Relaxed structures from a DFT study of the reaction O-H* + O-AlMe(OiPr)* → (O)2Al(OiPr)* + CH4 (later ligand exchange; following O-H* + AlMe2(OiPr) → O-AlMe(OiPr)* + CH4; the grafted Al is bonded to one O and one OH of the surface) on amorphous SiO2 with 4.1 OH per nm²

They can include metastable forms and reference structures, such as a clean host or a free molecule. Learned potentials proposed many of the starting structures, and made any amorphous part.

A slab (AlC3H17O61Si29), relaxed in r2SCAN+rVV10 with the first 34 atoms held:
111
Lattice="12.0481 0 0 -0.1842 12.0409 0 0 0 27.5" pbc="T T F"
H 6.495 8.504 6
H 1.397 2.37 6.221
H 5.891 4.253 6.189
H 11.44 11.547 6.236
O 0.269 11.59 6.618
O 0.771 2.226 6.933
O 8.161 3.645 7.092
H 10.634 4.226 7.212
Si 6.606 3.958 7.436
Si 6.571 8.685 7.449
Si 0.771 0.764 7.654
O 7.192 10.182 7.744
H 2.94 4.14 7.884
Si 9.444 3.98 8.027
O 5.941 2.668 8.148
O 7.549 7.546 8.092
O 5.076 8.57 8.086
O 2.237 0.405 8.21
O 6.488 5.182 8.481
O 9.145 0.083 8.704
O 11.695 0.874 8.784
O 9.067 5.368 8.81
O 3.884 10.753 8.875
O 9.703 2.679 8.951
Si 7.654 6.183 8.968
Si 7.948 10.878 9
Si 3.326 0.06 9.346
Si 10.2 1.178 9.301
Si 4.285 9.267 9.312
O 8.806 9.659 9.647
O 2.968 8.441 9.835
O 6.863 11.426 10.101
O 5.329 9.28 10.562
O 2.308 11.819 10.685
Si 3.009 4.294 9.33
O 2.989 5.889 9.467
O 4.471 1.168 9.664
Si 5.366 2.521 9.675
O 4.384 3.755 9.984
O 1.81 3.57 10.153
O 7.326 6.415 10.538
Si 2.844 7.021 10.58
O 6.513 2.644 10.839
O 10.351 1.091 10.901
Si 9.202 9.472 11.213
O 1.409 6.789 11.302
O 10.699 9.973 11.482
O 11.733 3.268 11.554
O 4.136 7.027 11.574
Si 1.301 3.3 11.67
O 9.004 7.962 11.708
Si 7.113 11.492 11.704
O 9.047 3.187 11.771
Si 10.451 2.36 11.907
Si 4.961 8.399 11.908
O 7.963 0.871 12.012
Si 7.616 2.441 12.019
Si 7.658 7.088 11.965
Si 2.012 0.271 12.142
O 8.197 10.376 12.102
O 1.944 1.904 12.23
O 0.338 11.764 12.358
O 6.412 8.013 12.474
O 1.697 4.557 12.642
O 5.87 11.342 12.733
Si 1.175 6.103 12.761
Si 11.471 10.519 12.788
O 3.97 9.255 12.851
O 7.935 6.082 13.187
O 11.707 6.128 13.348
O 0.292 9.267 13.31
O 2.755 11.61 13.275
O 10.71 1.803 13.397
O 7.21 2.732 13.568
O 1.977 7.128 13.747
O 10.436 11.148 13.889
Si 3.36 10.261 13.961
Si 10.341 0.621 14.432
Si 1.181 8.416 14.377
Si 5.933 11.3 14.383
H 8.027 10.572 14.641
O 8.758 0.75 14.719
Si 8.19 6.564 14.742
Si 11.189 6.564 14.849
O 9.707 7.176 14.778
Si 7.475 1.759 14.867
O 2.286 9.473 14.893
O 7.129 10.316 14.883
O 4.56 10.688 14.938
O 6.22 0.754 14.971
H 7.113 8.565 15.056
O 7.124 7.622 15.289
O 0.131 7.752 15.418
O 11.279 5.213 15.744
O 8.104 5.292 15.688
O 11.213 0.853 15.781
H 11.748 1.648 15.809
O 7.671 2.587 16.214
Al 8.484 3.997 16.643
H 10.929 5.179 16.647
O 9.626 4.191 17.858
H 9.901 1.483 18.04
H -0.046 2.944 17.955
H -0.013 4.477 18.845
C 9.599 2.013 18.946
C 10.151 3.426 18.947
C 11.664 3.451 18.862
H 8.508 2.016 19.001
H 0.056 2.941 19.72
H 9.976 1.458 19.807
H 9.838 3.938 19.864
